Relaxed structures from a DFT study of aniline adsorbed on bare NiSi(010), in the setting Pnma, whose b is the shortest axis

They can include metastable forms and reference structures, such as a clean host or a free molecule. Learned potentials proposed many of the starting structures, and made any amorphous part.

A slab (C6H7NNi40Si40), relaxed in r2SCAN+rVV10 with the first 32 atoms held:
94
Lattice="10.1792 0 0 0 11.0949 0 0 0 28" pbc="T T F"
Si 4.181 0.468 5
Si 9.271 0.468 5
Si 1.636 2.305 5
Si 6.726 2.305 5
Ni 5.048 3.819 5
Ni 10.138 3.819 5
Ni 2.503 4.502 5
Ni 7.593 4.502 5
Si 4.181 6.016 5
Si 9.271 6.016 5
Si 1.636 7.853 5
Si 6.726 7.853 5
Ni 5.048 9.367 5
Ni 10.138 9.367 5
Ni 2.503 10.049 5
Ni 7.593 10.049 5
Ni 2.586 1.046 6.674
Ni 7.676 1.046 6.674
Ni 0.041 1.728 6.674
Ni 5.131 1.728 6.674
Si 3.453 3.242 6.674
Si 8.543 3.242 6.674
Si 0.908 5.079 6.674
Si 5.998 5.079 6.674
Ni 2.586 6.593 6.674
Ni 7.676 6.593 6.674
Ni 0.041 7.276 6.674
Ni 5.131 7.276 6.674
Si 3.453 8.79 6.674
Si 8.543 8.79 6.674
Si 0.908 10.627 6.674
Si 5.998 10.627 6.674
Si 4.204 5.854 8.205
Si 9.248 5.85 8.186
Si 1.643 8.032 8.183
Si 6.702 8.016 8.213
Ni 7.55 4.405 8.346
Ni 10.102 9.462 8.346
Ni 2.498 10.149 8.348
Si 9.251 0.549 8.403
Si 4.187 0.573 8.423
Si 1.628 2.229 8.386
Ni 5.039 3.718 8.373
Ni 10.112 3.728 8.366
Ni 2.482 4.404 8.365
Ni 5.012 9.488 8.426
Ni 7.566 10.149 8.388
Si 6.728 2.186 8.452
Ni 2.594 6.609 9.593
Ni 0.033 7.261 9.583
Ni 7.661 6.619 9.66
Ni 5.114 7.261 9.689
Si 5.975 5.148 9.923
Si 0.876 5.184 9.871
Si 8.518 8.727 9.906
Si 3.371 8.726 9.969
Ni 0.017 1.687 10.143
Si 0.981 10.517 10.144
Ni 2.554 1.085 10.156
Ni 5.108 1.706 10.248
Si 3.459 3.286 10.178
Si 8.557 3.296 10.152
Si 6.05 10.631 10.225
Ni 7.694 1.116 10.322
Ni 10.044 4.23 11.546
Ni 2.434 4.907 11.472
Ni 7.572 4.894 11.507
Si 1.685 7.381 11.534
Ni 10.103 8.899 11.47
Ni 5.021 9.051 11.46
Si 1.501 2.682 11.584
Ni 4.988 4.119 11.586
Si 4.277 6.317 11.592
Si 9.31 6.458 11.566
Si 6.836 7.613 11.569
Ni 7.652 9.822 11.6
Si 4.042 0.114 11.684
Si 6.71 2.721 11.718
Si 9.497 0.143 11.797
Ni 2.384 9.624 11.777
C 0.557 0.544 13.384
C 1.432 1.812 13.395
C 3.58 0.487 13.616
C 1.358 10.391 13.579
C 2.733 10.349 13.729
C 2.838 1.714 13.759
H 0.792 9.519 13.894
H 0.953 2.615 13.961
H 3.053 3.724 13.969
N 3.484 2.82 14.136
H 4.497 2.824 14.115
H 4.495 0.459 14.207
H 10.033 0.614 14.223
H 3.204 9.47 14.154

A slab (C6H7NNi40Si40), relaxed in r2SCAN+rVV10 with the first 32 atoms held:
94
Lattice="10.1792 0 0 0 11.0949 0 0 0 28" pbc="T T F"
Si 4.181 0.468 5
Si 9.271 0.468 5
Si 1.636 2.305 5
Si 6.726 2.305 5
Ni 5.048 3.819 5
Ni 10.138 3.819 5
Ni 2.503 4.502 5
Ni 7.593 4.502 5
Si 4.181 6.016 5
Si 9.271 6.016 5
Si 1.636 7.853 5
Si 6.726 7.853 5
Ni 5.048 9.367 5
Ni 10.138 9.367 5
Ni 2.503 10.049 5
Ni 7.593 10.049 5
Ni 2.586 1.046 6.674
Ni 7.676 1.046 6.674
Ni 0.041 1.728 6.674
Ni 5.131 1.728 6.674
Si 3.453 3.242 6.674
Si 8.543 3.242 6.674
Si 0.908 5.079 6.674
Si 5.998 5.079 6.674
Ni 2.586 6.593 6.674
Ni 7.676 6.593 6.674
Ni 0.041 7.276 6.674
Ni 5.131 7.276 6.674
Si 3.453 8.79 6.674
Si 8.543 8.79 6.674
Si 0.908 10.627 6.674
Si 5.998 10.627 6.674
Si 9.243 5.849 8.187
Si 4.209 5.863 8.207
Si 1.641 8.034 8.183
Si 6.701 8.011 8.219
Ni 2.482 4.419 8.347
Ni 2.496 10.146 8.344
Si 4.196 0.564 8.412
Si 9.258 0.561 8.427
Si 1.615 2.244 8.37
Si 6.729 2.184 8.448
Ni 5.046 3.725 8.36
Ni 10.106 3.726 8.381
Ni 7.552 4.398 8.352
Ni 5.006 9.482 8.421
Ni 10.103 9.466 8.357
Ni 7.566 10.149 8.392
Ni 2.596 6.615 9.59
Ni 0.033 7.253 9.584
Ni 7.657 6.607 9.669
Ni 5.108 7.269 9.703
Si 5.972 5.142 9.933
Si 0.887 5.18 9.877
Si 8.508 8.709 9.897
Si 3.361 8.737 9.984
Ni 2.566 1.092 10.084
Si 3.506 3.323 10.135
Ni 0.036 1.672 10.215
Ni 5.106 1.71 10.235
Si 8.557 3.271 10.16
Si 1.004 10.518 10.16
Si 5.99 10.642 10.225
Ni 7.678 1.091 10.318
Ni 10.105 4.138 11.534
Ni 2.46 4.924 11.47
Ni 7.584 4.871 11.511
Si 9.345 6.38 11.548
Si 1.68 7.361 11.536
Ni 10.09 8.88 11.455
Ni 4.981 9.091 11.49
Si 1.664 2.674 11.572
Ni 4.997 4.118 11.605
Si 4.299 6.32 11.614
Si 6.776 7.579 11.567
Ni 7.572 9.773 11.571
Si 9.387 0.053 11.724
Si 3.955 0.19 11.725
Si 6.707 2.7 11.729
Ni 2.354 9.598 11.807
C 2.167 1.882 13.419
C 0.218 0.282 13.519
C 3.207 0.763 13.463
C 1.233 10.275 13.631
C 2.591 10.513 13.722
C 0.798 1.59 13.764
H 2.528 2.797 13.888
H 0.843 9.328 13.985
H 9.177 2.481 14.105
H 9.567 0.098 14.208
H 3.976 0.999 14.202
N 0.001 2.578 14.189
H 0.348 3.528 14.2
H 3.232 9.75 14.151

A slab (C6H7NNi40Si40), relaxed in r2SCAN+rVV10 with the first 32 atoms held:
94
Lattice="10.1792 0 0 0 11.0949 0 0 0 28" pbc="T T F"
Si 4.181 0.468 5
Si 9.271 0.468 5
Si 1.636 2.305 5
Si 6.726 2.305 5
Ni 5.048 3.819 5
Ni 10.138 3.819 5
Ni 2.503 4.502 5
Ni 7.593 4.502 5
Si 4.181 6.016 5
Si 9.271 6.016 5
Si 1.636 7.853 5
Si 6.726 7.853 5
Ni 5.048 9.367 5
Ni 10.138 9.367 5
Ni 2.503 10.049 5
Ni 7.593 10.049 5
Ni 2.586 1.046 6.674
Ni 7.676 1.046 6.674
Ni 0.041 1.728 6.674
Ni 5.131 1.728 6.674
Si 3.453 3.242 6.674
Si 8.543 3.242 6.674
Si 0.908 5.079 6.674
Si 5.998 5.079 6.674
Ni 2.586 6.593 6.674
Ni 7.676 6.593 6.674
Ni 0.041 7.276 6.674
Ni 5.131 7.276 6.674
Si 3.453 8.79 6.674
Si 8.543 8.79 6.674
Si 0.908 10.627 6.674
Si 5.998 10.627 6.674
Si 4.186 5.827 8.185
Si 9.254 5.826 8.171
Si 6.709 8.036 8.186
Si 1.637 8.051 8.171
Ni 7.545 4.388 8.349
Si 4.182 0.587 8.428
Si 9.254 0.587 8.431
Si 1.629 2.206 8.417
Si 6.717 2.18 8.449
Ni 5.03 3.707 8.378
Ni 10.113 3.709 8.375
Ni 2.474 4.391 8.371
Ni 5.009 9.494 8.393
Ni 10.102 9.49 8.375
Ni 2.495 10.163 8.355
Ni 7.569 10.162 8.395
Ni 2.588 6.629 9.574
Ni 7.655 6.601 9.596
Ni 5.118 7.249 9.603
Ni 0.032 7.255 9.551
Si 5.955 5.148 9.919
Si 0.885 5.186 9.866
Si 3.412 8.721 9.923
Si 8.498 8.689 9.881
Ni 2.58 1.107 10.215
Si 3.461 3.306 10.209
Si 8.564 3.31 10.169
Si 0.979 10.578 10.159
Si 6.012 10.594 10.215
Ni 7.655 1.112 10.322
Ni 0.015 1.689 10.25
Ni 5.104 1.698 10.257
Ni 10.11 8.897 11.425
Ni 10.045 4.253 11.546
Ni 2.439 4.984 11.473
Ni 7.564 4.962 11.505
Ni 5.022 8.932 11.471
Ni 4.959 4.196 11.623
Si 4.26 6.431 11.572
Si 9.343 6.476 11.552
Si 1.71 7.421 11.554
Si 6.82 7.479 11.557
Ni 2.409 9.668 11.638
Ni 7.564 9.709 11.584
Si 9.32 0.018 11.657
Si 4.129 0.063 11.729
Si 1.543 2.752 11.673
Si 6.682 2.785 11.673
N 0.037 0.322 13.573
C 1.649 2.182 13.551
C 3.862 0.359 13.657
C 1.417 0.732 13.662
C 2.442 10.943 13.714
H 2.266 9.88 13.898
H 10.086 10.478 13.946
H 0.827 2.747 14.008
H 9.615 0.965 14.086
C 4 1.752 14.139
C 2.972 2.603 14.1
H 4.545 10.764 14.157
H 3.072 3.634 14.419
H 4.97 2.074 14.499

A slab (C6H7NNi40Si40), relaxed in rev-vdW-DF2 with the first 32 atoms held:
94
Lattice="10.2708 0 0 0 11.1947 0 0 0 28.252" pbc="T T F"
Si 4.219 0.472 5.045
Si 9.354 0.472 5.045
Si 1.651 2.326 5.045
Si 6.787 2.326 5.045
Ni 5.093 3.853 5.045
Ni 10.229 3.853 5.045
Ni 2.526 4.543 5.045
Ni 7.661 4.543 5.045
Si 4.219 6.07 5.045
Si 9.354 6.07 5.045
Si 1.651 7.924 5.045
Si 6.787 7.924 5.045
Ni 5.093 9.451 5.045
Ni 10.229 9.451 5.045
Ni 2.526 10.139 5.045
Ni 7.661 10.139 5.045
Ni 2.609 1.055 6.734
Ni 7.745 1.055 6.734
Ni 0.041 1.744 6.734
Ni 5.177 1.744 6.734
Si 3.484 3.271 6.734
Si 8.62 3.271 6.734
Si 0.916 5.125 6.734
Si 6.052 5.125 6.734
Ni 2.609 6.652 6.734
Ni 7.745 6.652 6.734
Ni 0.041 7.341 6.734
Ni 5.177 7.341 6.734
Si 3.484 8.869 6.734
Si 8.62 8.869 6.734
Si 0.916 10.723 6.734
Si 6.052 10.723 6.734
Si 4.238 5.939 8.303
Si 9.315 5.93 8.278
Si 1.649 8.077 8.274
Si 6.746 8.054 8.309
Ni 5.083 3.769 8.437
Ni 10.201 3.773 8.429
Ni 2.509 4.452 8.432
Ni 7.619 4.455 8.417
Ni 10.196 9.538 8.414
Ni 2.518 10.225 8.418
Ni 7.634 10.225 8.445
Si 9.322 0.545 8.468
Si 4.209 0.569 8.489
Si 6.773 2.216 8.514
Si 1.631 2.255 8.453
Ni 5.057 9.559 8.494
Ni 2.617 6.666 9.725
Ni 0.028 7.322 9.712
Ni 7.725 6.684 9.809
Ni 5.161 7.323 9.858
Si 0.89 5.221 9.953
Si 6.042 5.177 10.02
Si 8.602 8.823 9.99
Si 3.414 8.813 10.063
Ni 2.574 1.093 10.234
Ni 0.019 1.698 10.213
Si 3.494 3.313 10.243
Si 8.641 3.313 10.214
Si 0.991 10.612 10.219
Ni 5.156 1.722 10.311
Si 6.116 10.738 10.272
Ni 7.771 1.122 10.375
Ni 10.138 4.238 11.634
Ni 2.446 4.901 11.576
Ni 7.649 4.851 11.608
Ni 10.192 9.014 11.573
Ni 5.067 9.223 11.559
Si 1.511 2.679 11.673
Ni 5.045 4.095 11.678
Si 4.306 6.279 11.72
Si 9.375 6.465 11.691
Si 1.696 7.495 11.658
Si 6.888 7.779 11.686
Ni 7.731 9.965 11.688
Si 4.074 0.164 11.783
Si 6.776 2.681 11.822
Si 9.592 0.169 11.892
Ni 2.409 9.746 11.871
C 0.566 0.554 13.491
C 1.43 1.827 13.505
C 3.589 0.517 13.734
C 1.372 10.5 13.676
C 2.754 10.467 13.835
C 2.837 1.742 13.882
H 0.805 9.621 13.999
H 0.933 2.639 14.059
H 3.031 3.767 14.104
H 4.516 0.491 14.322
H 10.118 0.616 14.329
N 3.474 2.858 14.27
H 4.496 2.875 14.258
H 3.231 9.588 14.274

A slab (C6H7NNi40Si40), relaxed in vdW-DF2 with the first 32 atoms held:
94
Lattice="10.5823 0 0 0 11.5342 0 0 0 29.1088" pbc="T T F"
Si 4.347 0.486 5.198
Si 9.638 0.486 5.198
Si 1.701 2.396 5.198
Si 6.992 2.396 5.198
Ni 5.248 3.97 5.198
Ni 10.54 3.97 5.198
Ni 2.602 4.68 5.198
Ni 7.894 4.68 5.198
Si 4.347 6.254 5.198
Si 9.638 6.254 5.198
Si 1.701 8.164 5.198
Si 6.992 8.164 5.198
Ni 5.248 9.738 5.198
Ni 10.54 9.738 5.198
Ni 2.602 10.447 5.198
Ni 7.894 10.447 5.198
Ni 2.688 1.087 6.938
Ni 7.98 1.087 6.938
Ni 0.043 1.796 6.938
Ni 5.334 1.796 6.938
Si 3.59 3.37 6.938
Si 8.881 3.37 6.938
Si 0.944 5.28 6.938
Si 6.236 5.28 6.938
Ni 2.688 6.854 6.938
Ni 7.98 6.854 6.938
Ni 0.043 7.564 6.938
Ni 5.334 7.564 6.938
Si 3.59 9.138 6.938
Si 8.881 9.138 6.938
Si 0.944 11.048 6.938
Si 6.236 11.048 6.938
Si 4.346 6.204 8.625
Si 9.571 6.184 8.577
Si 1.686 8.249 8.587
Si 6.933 8.217 8.623
Ni 2.619 10.459 8.648
Ni 7.897 10.464 8.647
Si 4.328 0.506 8.687
Si 9.617 0.501 8.681
Si 1.673 2.381 8.663
Si 6.953 2.372 8.682
Ni 5.263 3.978 8.664
Ni 10.535 3.953 8.652
Ni 2.62 4.613 8.687
Ni 7.875 4.625 8.656
Ni 5.245 9.816 8.73
Ni 10.538 9.803 8.674
Ni 2.673 6.886 10.208
Ni 10.565 7.53 10.156
Si 0.92 5.393 10.259
Ni 7.93 6.93 10.319
Si 8.839 9.097 10.312
Si 8.891 3.313 10.405
Si 6.257 5.348 10.371
Ni 5.303 7.533 10.362
Si 3.541 9.071 10.389
Si 1.042 11.047 10.435
Ni 2.675 1.135 10.464
Ni 7.976 1.169 10.454
Ni 0.017 1.715 10.486
Ni 5.323 1.726 10.51
Si 3.643 3.317 10.452
Si 6.337 11.096 10.463
Ni 10.474 4.154 11.817
Ni 2.541 4.782 11.781
Ni 10.519 9.577 11.751
Ni 5.207 9.737 11.841
Ni 5.253 4.051 11.925
Ni 7.91 4.733 11.88
Si 1.591 2.647 11.968
Si 4.339 6.182 12.048
Si 9.648 6.304 12.033
Si 1.581 7.977 12.011
Ni 8.014 10.452 11.964
Si 4.191 0.282 12.11
Si 7.005 2.588 12.132
Si 7.02 8.337 12.051
Ni 2.5 10.16 12.111
Si 9.952 0.254 12.295
C 1.497 1.935 13.894
C 0.621 0.659 13.954
C 3.65 0.624 14.131
C 1.427 10.961 14.205
C 2.9 1.852 14.297
C 2.8 10.923 14.286
H 0.998 2.778 14.375
H 0.874 10.069 14.474
H 3.098 3.873 14.583
H 3.296 10.029 14.642
H 4.58 0.593 14.697
N 3.536 2.967 14.717
H 4.55 2.985 14.729
H 10.462 0.767 14.754
